Relaxed structures: Y2PCl3

In Y2PCl3, one P atom in 4 was replaced by Si, S or Te. All runs used one cell of 24 atoms, in which the atoms and the lattice relaxed.

Te substituting for P in Y2PCl3 (P4/mmm), 1 in 4, relaxed in PBEsol (Quantum ESPRESSO):
{"group": "I4/mmm", "cell": {"a": 11.117, "c": 10.448}, "sites": [["Cl", "8h", 0.2488, 0.2488, 0], ["Cl", "16n", 0, 0.251, 0.2505], ["P", "2a", 0, 0, 0], ["P", "4c", 0, 0.5, 0], ["Te", "2b", 0, 0, 0.5], ["Y", "8i", 0, 0.2465, 0], ["Y", "8j", 0, 0.2657, 0.5]]}
